Relaxed surfaces of Hf3TeAs3 (I-43m)

Miller indices refer to the conventional cell with roughly a = 10.8 Å. A slab's termination, or an adsorbate's site, needn't be the most stable one. Unless it was free, the lattice is the bulk crystal's, which may come from another functional.

A (100) slab with O added as an adsorbate (24 As, 24 Hf, 1 O and 8 Te atoms), relaxed in RPBE with the first 28 atoms held:
57
Lattice="10.9352 0 0 0 10.9352 0 0 0 23.4222" pbc="T T F"
Te 7.206 3.73 5.088
Te 3.73 7.206 5.088
As 4.077 1.35 6.246
As 1.35 4.077 6.246
As 9.585 6.858 6.246
As 6.858 9.585 6.246
As 9.604 1.331 6.318
As 1.331 9.604 6.318
Hf 6.793 1.314 6.554
Hf 9.621 4.142 6.554
Hf 1.314 6.793 6.554
Hf 4.142 9.621 6.554
Hf 1.368 1.368 6.658
Hf 9.567 9.567 6.658
Te 4.199 4.199 8.919
Te 6.736 6.736 8.919
Hf 4.101 1.317 9.055
Hf 9.551 1.384 9.089
Hf 1.317 4.101 9.055
Hf 9.618 6.834 9.055
Hf 1.384 9.551 9.089
Hf 6.834 9.618 9.055
As 6.822 1.487 9.162
As 9.448 4.113 9.162
As 1.487 6.822 9.162
As 4.113 9.448 9.162
As 1.36 1.36 9.297
As 9.575 9.575 9.297
As 6.833 4.095 11.626
As 4.095 6.833 11.626
As 9.559 6.933 11.741
As 6.933 9.559 11.741
As 3.998 1.35 11.78
Hf 6.798 1.359 11.848
As 1.35 3.998 11.78
Hf 1.359 6.798 11.848
Hf 6.837 6.837 11.809
Hf 4.09 4.09 11.862
Hf 9.566 4.179 11.913
Hf 4.179 9.566 11.913
Te 9.673 1.274 11.984
Te 1.274 9.673 11.984
O 9.094 9.094 14.209
Hf 6.838 3.954 14.274
Hf 3.954 6.838 14.274
Hf 4.199 1.256 14.386
Hf 1.256 4.199 14.386
Hf 9.554 7.184 14.403
Hf 7.184 9.554 14.403
As 4.128 4.128 14.637
As 6.688 6.688 14.613
As 6.889 1.315 14.698
As 9.516 4.256 14.656
As 1.315 6.889 14.698
As 4.256 9.516 14.656
Te 1.779 1.779 15.821
Te 7.76 7.76 16.821

A (100) slab with O added as an adsorbate (24 As, 24 Hf, 1 O and 8 Te atoms), relaxed in RPBE with the first 28 atoms held:
57
Lattice="10.9352 0 0 0 10.9352 0 0 0 23.4222" pbc="T T F"
Te 7.206 3.73 5.088
Te 3.73 7.206 5.088
As 4.077 1.35 6.246
As 1.35 4.077 6.246
As 9.585 6.858 6.246
As 6.858 9.585 6.246
As 9.604 1.331 6.318
As 1.331 9.604 6.318
Hf 6.793 1.314 6.554
Hf 9.621 4.142 6.554
Hf 1.314 6.793 6.554
Hf 4.142 9.621 6.554
Hf 1.368 1.368 6.658
Hf 9.567 9.567 6.658
Te 4.199 4.199 8.919
Te 6.736 6.736 8.919
Hf 4.101 1.317 9.055
Hf 9.551 1.384 9.089
Hf 1.317 4.101 9.055
Hf 9.618 6.834 9.055
Hf 1.384 9.551 9.089
Hf 6.834 9.618 9.055
As 6.822 1.487 9.162
As 9.448 4.113 9.162
As 1.487 6.822 9.162
As 4.113 9.448 9.162
As 1.36 1.36 9.297
As 9.575 9.575 9.297
As 6.823 4.112 11.631
As 3.996 1.362 11.761
As 1.355 3.99 11.763
Hf 4.084 4.144 11.846
As 4.092 6.844 11.823
Hf 6.791 6.851 11.846
As 9.574 6.94 11.761
As 6.946 9.58 11.763
Hf 6.797 1.378 11.863
Hf 9.557 4.138 11.863
Hf 1.404 6.789 11.909
Hf 4.146 9.532 11.909
Te 9.675 1.26 11.989
Te 1.274 9.661 12.009
Hf 6.831 4.104 14.286
Hf 4.152 1.354 14.38
Hf 1.3 4.113 14.384
Hf 9.581 6.784 14.38
Hf 6.822 9.636 14.384
As 6.84 1.405 14.647
As 4.135 4.098 14.595
As 9.53 4.095 14.647
As 6.837 6.801 14.595
As 1.29 6.773 14.691
As 4.162 9.645 14.691
Hf 4.059 6.876 15.039
Te 1.671 1.672 15.765
Te 9.263 9.264 15.765
O 4.105 6.83 16.814

A (100) slab with O added as an adsorbate (24 As, 24 Hf, 1 O and 8 Te atoms), relaxed in RPBE with the first 28 atoms held:
57
Lattice="10.9352 0 0 0 10.9352 0 0 0 23.4222" pbc="T T F"
Te 7.206 3.73 5.088
Te 3.73 7.206 5.088
As 4.077 1.35 6.246
As 1.35 4.077 6.246
As 9.585 6.858 6.246
As 6.858 9.585 6.246
As 9.604 1.331 6.318
As 1.331 9.604 6.318
Hf 6.793 1.314 6.554
Hf 9.621 4.142 6.554
Hf 1.314 6.793 6.554
Hf 4.142 9.621 6.554
Hf 1.368 1.368 6.658
Hf 9.567 9.567 6.658
Te 4.199 4.199 8.919
Te 6.736 6.736 8.919
Hf 4.101 1.317 9.055
Hf 9.551 1.384 9.089
Hf 1.317 4.101 9.055
Hf 9.618 6.834 9.055
Hf 1.384 9.551 9.089
Hf 6.834 9.618 9.055
As 6.822 1.487 9.162
As 9.448 4.113 9.162
As 1.487 6.822 9.162
As 4.113 9.448 9.162
As 1.36 1.36 9.297
As 9.575 9.575 9.297
As 6.81 4.099 11.596
As 4.135 6.828 11.589
As 3.956 1.362 11.75
Hf 6.752 1.356 11.849
As 1.348 3.973 11.794
Hf 4.071 4.097 11.824
Hf 1.369 6.76 11.848
Hf 6.876 6.847 11.824
As 9.591 6.942 11.815
As 6.962 9.579 11.752
Hf 9.553 4.136 11.877
Hf 4.158 9.564 11.853
Te 9.642 1.25 11.983
Te 1.267 9.669 11.995
Hf 6.788 4.091 14.233
Hf 4.289 6.878 14.227
Hf 4.11 1.362 14.35
Hf 6.766 9.639 14.353
Hf 1.275 4.258 14.466
Hf 9.759 6.631 14.491
As 9.421 3.913 14.59
As 4.082 4.193 14.628
As 6.914 6.788 14.612
As 1.57 7.311 14.608
As 6.774 1.386 14.659
As 4.117 9.567 14.662
O 0.501 5.819 15.527
Te 1.641 1.734 15.738
Te 9.127 9.087 15.86

A (100) slab with O added as an adsorbate (24 As, 24 Hf, 1 O and 8 Te atoms), relaxed in RPBE with the first 28 atoms held:
57
Lattice="10.9352 0 0 0 10.9352 0 0 0 23.4222" pbc="T T F"
Te 7.206 3.73 5.088
Te 3.73 7.206 5.088
As 4.077 1.35 6.246
As 1.35 4.077 6.246
As 9.585 6.858 6.246
As 6.858 9.585 6.246
As 9.604 1.331 6.318
As 1.331 9.604 6.318
Hf 6.793 1.314 6.554
Hf 9.621 4.142 6.554
Hf 1.314 6.793 6.554
Hf 4.142 9.621 6.554
Hf 1.368 1.368 6.658
Hf 9.567 9.567 6.658
Te 4.199 4.199 8.919
Te 6.736 6.736 8.919
Hf 4.101 1.317 9.055
Hf 9.551 1.384 9.089
Hf 1.317 4.101 9.055
Hf 9.618 6.834 9.055
Hf 1.384 9.551 9.089
Hf 6.834 9.618 9.055
As 6.822 1.487 9.162
As 9.448 4.113 9.162
As 1.487 6.822 9.162
As 4.113 9.448 9.162
As 1.36 1.36 9.297
As 9.575 9.575 9.297
As 4.149 6.812 11.484
As 6.849 4.113 11.612
As 3.955 1.341 11.744
As 1.37 3.962 11.792
Hf 4.122 4.03 11.807
Hf 6.858 6.868 11.797
As 9.619 6.978 11.808
Hf 4.163 9.578 11.839
As 6.967 9.584 11.752
Hf 6.766 1.362 11.858
Hf 9.61 4.219 11.893
Hf 1.448 6.752 11.898
Te 9.661 1.303 11.996
Te 1.265 9.632 12.007
O 1.94 6.486 13.933
Hf 3.981 6.842 14.106
Hf 6.737 4.065 14.244
Hf 4.126 1.298 14.342
Hf 6.741 9.624 14.34
Hf 1.299 4.505 14.441
Hf 9.233 6.837 14.46
As 4.082 4.157 14.599
As 6.643 6.801 14.634
As 6.779 1.386 14.668
As 9.451 3.959 14.672
As 4.055 9.514 14.66
Te 9.345 9.413 15.507
Te 1.769 1.929 15.763
As 10.557 5.495 16.31

A (100) slab (24 As, 24 Hf and 8 Te atoms), relaxed in RPBE with the first 28 atoms held:
56
Lattice="10.9352 0 0 0 10.9352 0 0 0 23.4222" pbc="T T F"
Te 7.206 3.73 5.088
Te 3.73 7.206 5.088
As 4.077 1.35 6.246
As 1.35 4.077 6.246
As 9.585 6.858 6.246
As 6.858 9.585 6.246
As 9.604 1.331 6.318
As 1.331 9.604 6.318
Hf 6.793 1.314 6.554
Hf 9.621 4.142 6.554
Hf 1.314 6.793 6.554
Hf 4.142 9.621 6.554
Hf 1.368 1.368 6.658
Hf 9.567 9.567 6.658
Te 4.199 4.199 8.919
Te 6.736 6.736 8.919
Hf 4.101 1.317 9.055
Hf 9.551 1.384 9.089
Hf 1.317 4.101 9.055
Hf 9.618 6.834 9.055
Hf 1.384 9.551 9.089
Hf 6.834 9.618 9.055
As 6.822 1.487 9.162
As 9.448 4.113 9.162
As 1.487 6.822 9.162
As 4.113 9.448 9.162
As 1.36 1.36 9.297
As 9.575 9.575 9.297
As 6.826 4.109 11.619
As 4.11 6.825 11.619
As 3.978 1.355 11.758
As 1.355 3.976 11.757
Hf 4.081 4.082 11.828
Hf 6.854 6.854 11.831
As 9.58 6.958 11.759
As 6.958 9.58 11.759
Hf 6.781 1.366 11.863
Hf 9.569 4.156 11.862
Hf 1.366 6.779 11.863
Hf 4.155 9.568 11.862
Te 9.665 1.272 11.997
Te 1.272 9.664 11.997
Hf 6.837 4.102 14.258
Hf 4.101 6.836 14.258
Hf 4.155 1.325 14.366
Hf 1.325 4.154 14.365
Hf 9.615 6.775 14.367
Hf 6.775 9.616 14.367
As 4.138 4.137 14.598
As 6.798 6.799 14.599
As 6.82 1.391 14.671
As 9.545 4.112 14.67
As 1.39 6.818 14.673
As 4.113 9.545 14.671
Te 1.759 1.759 15.858
Te 9.16 9.159 15.875

A (100) slab with CO added as an adsorbate (24 As, 1 C, 24 Hf, 1 O and 8 Te atoms), relaxed in RPBE with the first 28 atoms held:
58
Lattice="10.9352 0 0 0 10.9352 0 0 0 23.4222" pbc="T T F"
Te 7.206 3.73 5.088
Te 3.73 7.206 5.088
As 4.077 1.35 6.246
As 1.35 4.077 6.246
As 9.585 6.858 6.246
As 6.858 9.585 6.246
As 9.604 1.331 6.318
As 1.331 9.604 6.318
Hf 6.793 1.314 6.554
Hf 9.621 4.142 6.554
Hf 1.314 6.793 6.554
Hf 4.142 9.621 6.554
Hf 1.368 1.368 6.658
Hf 9.567 9.567 6.658
Te 4.199 4.199 8.919
Te 6.736 6.736 8.919
Hf 4.101 1.317 9.055
Hf 9.551 1.384 9.089
Hf 1.317 4.101 9.055
Hf 9.618 6.834 9.055
Hf 1.384 9.551 9.089
Hf 6.834 9.618 9.055
As 6.822 1.487 9.162
As 9.448 4.113 9.162
As 1.487 6.822 9.162
As 4.113 9.448 9.162
As 1.36 1.36 9.297
As 9.575 9.575 9.297
As 6.824 4.111 11.577
As 4.108 6.827 11.621
As 3.979 1.362 11.758
As 1.349 3.983 11.757
Hf 4.112 4.088 11.842
Hf 6.847 6.823 11.842
As 9.573 6.956 11.758
As 6.952 9.586 11.757
Hf 6.783 1.408 11.889
Hf 9.527 4.152 11.889
Hf 1.363 6.783 11.861
Hf 4.152 9.572 11.861
Te 9.663 1.272 12.002
Te 1.268 9.667 11.996
Hf 6.83 4.105 14.334
Hf 4.084 6.85 14.261
Hf 4.134 1.317 14.363
Hf 1.326 4.156 14.361
Hf 9.618 6.801 14.363
Hf 6.779 9.609 14.361
As 4.111 4.142 14.604
As 6.793 6.824 14.604
As 6.804 1.371 14.679
As 9.564 4.132 14.68
As 1.387 6.829 14.667
As 4.106 9.547 14.667
Te 1.733 1.734 15.835
Te 9.201 9.203 15.835
C 6.85 4.084 16.633
O 6.869 4.066 17.781
